Relaxed point defects in BeSiAgCuTe4 (I-4)

Each is one defect in a periodic cell, named by the atoms that it adds and removes. Nearby atoms may have rearranged, and its site needn't be the most stable one. Unless it was free, the lattice is the bulk crystal's, which may come from another functional.

One interstitial H atom (Ag6Be6Cu6HSi6Te24, charge +1), loosely relaxed in r2SCAN:
49
Lattice="2.9393 -8.8178 -6.1707 2.9393 8.8178 -6.1707 8.8178 -2.9393 6.1707" pbc="T T T"
Be 5.881 0.023 -12.293
Ag 5.953 -2.948 -9.181
Cu 8.805 0.021 -9.222
Ag 5.87 2.957 -9.224
Te 7.498 -4.534 -7.603
Te 4.301 -1.432 -7.636
Te 10.167 -1.411 -7.605
Te 7.437 1.441 -7.609
Te 4.29 4.464 -7.609
Be 8.801 -2.938 -6.165
Si 5.861 0.01 -6.193
Be 8.794 2.953 -6.154
Si 5.856 -5.898 -6.149
Be 2.928 -2.932 -6.144
Be 2.951 2.99 -6.116
Si 5.85 5.874 -6.135
Te 7.29 -7.424 -4.664
Te 4.445 -4.324 -4.704
Te 10.322 -4.28 -4.672
Te 7.202 -1.627 -4.736
Te 13.175 -1.545 -4.686
Te 4.447 1.548 -4.711
Te 10.365 1.608 -4.719
Te 7.319 4.338 -4.69
Te 4.459 7.455 -4.68
Ag 9.137 -0.377 -3.417
Ag 8.818 -5.855 -3.053
Cu 11.748 -2.9 -3.052
Ag 2.93 0.021 -3.056
Cu 5.905 2.903 -3.145
Cu 5.819 -2.956 -3.03
Cu 11.749 2.971 -3.048
Ag 8.816 5.913 -3.047
H 8.435 0.516 -1.828
Te 10.374 -7.375 -1.436
Te 7.229 -4.361 -1.447
Te 4.468 -1.52 -1.422
Te 10.401 -1.526 -1.36
Te 1.351 1.519 -1.444
Te 10.389 4.395 -1.429
Te 7.159 1.593 -1.337
Si 8.823 -8.815 0.007
Si 8.779 -2.96 0.038
Be 5.788 -0.068 0.104
Si 8.887 3.03 0.109
Te 10.232 -4.488 1.488
Te 7.403 -1.357 1.49
Te 10.248 1.405 1.52
Cu 8.807 0.034 3.123

One interstitial H atom (Ag6Be6Cu6HSi6Te24, charge -1), loosely relaxed in r2SCAN:
49
Lattice="2.9393 -8.8178 -6.1707 2.9393 8.8178 -6.1707 8.8178 -2.9393 6.1707" pbc="T T T"
Ag 5.927 -2.893 -9.253
Te 4.292 -1.411 -7.669
Te 10.212 -1.406 -7.679
Te 4.313 4.437 -7.667
Te 7.455 -4.463 -7.644
Te 7.466 1.428 -7.632
Si 5.876 -5.898 -6.2
Be 8.808 -2.9 -6.207
Si 5.877 -0.002 -6.208
Be 2.963 2.921 -6.194
Si 5.86 5.834 -6.173
Be 8.802 2.947 -6.126
Te 4.483 -4.295 -4.752
Te 7.292 -1.557 -4.753
Te 4.471 1.563 -4.757
Te 7.332 -7.405 -4.721
Te 10.266 -4.17 -4.716
Te 13.191 -1.532 -4.727
Te 10.388 1.608 -4.717
Te 7.324 4.346 -4.672
Te 4.493 7.45 -4.733
Ag 8.855 0.008 -3.168
Cu 5.908 -8.788 -3.117
Ag 2.985 -5.863 -3.108
Ag 8.805 -5.767 -3.052
Cu 5.872 -2.913 -3.087
Cu 11.753 -2.875 -3.093
Ag 2.938 0.026 -3.11
Cu 5.872 2.945 -3.119
Cu 11.719 3.041 -3.002
Te 7.161 1.4 -1.556
Te 10.404 -7.384 -1.505
Te 4.453 -1.54 -1.462
Te 10.36 -1.497 -1.465
Te 7.199 -4.339 -1.423
Te 1.354 1.456 -1.424
Te 10.292 4.243 -1.289
Si 8.826 -8.803 -0.028
Be 11.742 -5.871 -0.02
Si 8.807 -2.928 0.005
Be 5.843 -0.031 -0.041
Be 11.685 5.785 -0.032
Si 8.374 2.506 0.401
Te 10.23 -4.497 1.449
H 7.529 1.73 1.373
Te 7.407 -1.362 1.456
Te 10.385 1.29 1.5
Cu 8.905 -0.036 3.099
Ag 6.024 -2.99 3.171

One interstitial H atom (Ag6Be6Cu6HSi6Te24, charge -3), loosely relaxed in r2SCAN:
49
Lattice="2.9393 -8.8178 -6.1707 2.9393 8.8178 -6.1707 8.8178 -2.9393 6.1707" pbc="T T T"
Ag 5.861 -2.898 -9.244
Cu 8.743 -0.071 -9.133
Te 7.525 -4.368 -7.658
Te 10.233 -1.439 -7.584
Te 7.402 1.439 -7.602
Te 4.322 4.424 -7.617
Te 4.308 -1.46 -7.535
Si 6.218 -6.252 -6.39
Be 8.865 -2.902 -6.181
Be 2.968 2.935 -6.182
Be 3.033 -3.126 -6.129
Si 5.884 0.004 -6.131
Si 5.878 5.885 -6.001
Si 11.789 -0.017 -5.922
Te 4.626 -4.446 -4.838
Te 10.365 -4.286 -4.689
Te 7.337 -1.553 -4.695
Te 4.472 1.588 -4.659
Te 10.145 1.704 -4.679
Te 7.488 4.212 -4.735
Te 4.322 7.584 -4.686
Te 13.381 -1.742 -4.64
Te 7.336 -7.484 -4.458
Ag 2.993 -5.788 -3.155
Ag 2.906 -0.113 -3.183
Cu 5.884 -2.977 -3.144
Cu 5.974 3.034 -3.1
Ag 8.975 -5.856 -2.973
Cu 11.828 -2.95 -3.031
Ag 8.828 -0.001 -3.007
Cu 11.718 2.888 -3.046
Te 7.277 -4.371 -1.482
Te 4.492 -1.546 -1.456
Te 1.345 1.398 -1.521
Te 10.447 -7.499 -1.426
Te 10.416 -1.553 -1.426
Te 7.228 1.542 -1.42
Te 10.376 4.35 -1.437
H 4.238 1.582 -1.124
Be 5.139 0.595 -0.444
Be 5.88 -5.889 -0.034
Si 8.822 2.947 0.023
Be 11.746 5.85 -0.005
Si 8.886 -3.053 0.061
Te 10.293 -4.708 1.433
Te 7.521 -1.482 1.408
Te 10.263 1.369 1.462
Cu 8.844 -0.061 3.041
Ag 5.92 -2.906 3.072

One interstitial H atom (Ag6Be6Cu6HSi6Te24, charge -2, atomic moments summing to 0.5 μB), loosely relaxed in r2SCAN:
49
Lattice="2.9393 -8.8178 -6.1707 2.9393 8.8178 -6.1707 8.8178 -2.9393 6.1707" pbc="T T T"
Ag 5.936 -2.895 -9.258
Te 4.295 -1.403 -7.681
Te 10.214 -1.429 -7.655
Te 7.451 -4.459 -7.628
Te 7.478 1.421 -7.646
Te 4.319 4.417 -7.649
Be 8.799 -2.91 -6.199
Si 5.877 0.002 -6.214
Be 2.955 2.909 -6.194
Be 8.81 2.958 -6.154
Si 5.867 5.837 -6.176
Si 5.874 -5.894 -6.116
Te 4.403 -4.223 -4.754
Te 13.203 -1.538 -4.752
Te 4.472 1.567 -4.751
Te 7.398 -7.48 -4.726
Te 10.257 -4.168 -4.697
Te 7.289 -1.555 -4.749
Te 10.385 1.611 -4.729
Te 7.336 4.345 -4.678
Te 4.494 7.456 -4.743
Ag 8.865 0.009 -3.164
Cu 5.939 -8.81 -3.114
Ag 2.988 -5.868 -3.12
Ag 8.774 -5.779 -3.056
Cu 5.852 -2.913 -3.098
Cu 11.76 -2.851 -3.099
Ag 2.925 0.027 -3.115
Cu 5.87 2.967 -3.116
Te 7.158 1.407 -1.563
Te 10.397 -7.374 -1.504
Te 4.45 -1.534 -1.462
Te 10.358 -1.501 -1.451
Te 7.196 -4.324 -1.426
Te 1.359 1.48 -1.435
Te 10.315 4.239 -1.317
Be 11.704 5.796 -0.077
Si 8.831 -8.799 -0.034
Be 11.738 -5.871 -0.018
Be 5.832 -0.037 -0.042
Si 8.804 -2.929 0.092
Si 8.361 2.503 0.412
Te 7.324 -1.287 1.447
H 7.51 1.714 1.376
Te 10.31 -4.576 1.452
Te 10.382 1.288 1.502
Cu 8.87 -0.03 3.087
Cu 8.817 -5.805 3.154
Ag 6.038 -2.977 3.159

One interstitial H atom (Ag6Be6Cu6HSi6Te24, atomic moments summing to 0.6 μB), loosely relaxed in r2SCAN:
49
Lattice="2.9393 -8.8178 -6.1707 2.9393 8.8178 -6.1707 8.8178 -2.9393 6.1707" pbc="T T T"
Be 5.876 0.004 -12.297
Ag 5.933 -2.949 -9.19
Cu 8.802 0.03 -9.223
Te 7.489 -4.513 -7.602
Te 4.306 -1.427 -7.641
Te 10.171 -1.405 -7.616
Te 7.426 1.431 -7.597
Te 4.294 4.456 -7.62
Si 5.864 -5.886 -6.155
Be 8.786 -2.923 -6.157
Si 5.849 0.005 -6.135
Be 8.78 2.94 -6.15
Be 2.96 2.964 -6.117
Si 5.845 5.868 -6.146
Te 7.288 -7.427 -4.672
Te 4.443 -4.312 -4.715
Te 10.232 -4.183 -4.668
Te 7.245 -1.663 -4.739
Te 13.173 -1.545 -4.687
Te 4.401 1.59 -4.719
Te 10.376 1.613 -4.721
Te 7.311 4.338 -4.687
Te 4.463 7.446 -4.677
Ag 9.129 -0.35 -3.402
Cu 5.877 2.915 -3.15
Ag 2.944 -5.864 -3.065
Ag 8.823 -5.851 -3.063
Cu 11.743 -2.902 -3.053
Ag 2.935 0.022 -3.061
Cu 5.842 -2.971 -3.031
H 8.396 0.544 -1.825
Te 10.393 -7.387 -1.466
Te 7.224 -4.382 -1.426
Te 4.469 -1.531 -1.434
Te 10.398 -1.523 -1.364
Te 1.359 1.491 -1.412
Te 10.397 4.4 -1.419
Te 7.108 1.604 -1.337
Si 8.83 -8.814 -0.007
Be 11.749 -5.861 -0.004
Si 8.777 -2.952 0.034
Be 5.789 -0.053 0.069
Si 8.889 3.026 0.207
Te 10.237 -4.489 1.472
Te 7.402 -1.34 1.481
Te 10.361 1.297 1.528
Cu 8.818 -5.835 3.125
Ag 5.893 -2.908 3.116
Cu 8.865 0.002 3.126
